Relaxed crystal structures

Ag2RuF6 (C2/m), relaxed in r2SCAN:
{"group": "C2/m", "cell": {"a": 5.8, "b": 9.318, "c": 4.917, "beta": 94.96}, "sites": [["Ag", "4g", 0, 0.3472, 0], ["Ru", "2c", 0, 0, 0.5], ["F", "4i", 0.2637, 0, 0.2989], ["F", "8j", 0.1436, 0.1479, 0.7407]]}

Ca2LuRuO6 (P21/c), relaxed in r2SCAN:
{"group": "P2_1/c", "cell": {"a": 5.507, "b": 5.71, "c": 9.599, "beta": 124.59}, "sites": [["Ca", "4e", 0.2649, 0.056, 0.7494], ["Lu", "2a", 0, 0, 0], ["Ru", "2d", 0.5, 0, 0.5], ["O", "4e", 0.1609, 0.0386, 0.2651], ["O", "4e", 0.2658, 0.6887, 0.0523], ["O", "4e", 0.3747, 0.2156, 0.0578]]}

GdRuPO (P4/nmm), relaxed in r2SCAN:
{"group": "P4/nmm", "origin": 2, "cell": {"a": 3.979, "c": 8.05}, "sites": [["Gd", "2c", 0.25, 0.25, 0.3621], ["Ru", "2a", 0.75, 0.25, 0], ["P", "2c", 0.25, 0.25, 0.8539], ["O", "2b", 0.75, 0.25, 0.5]]}
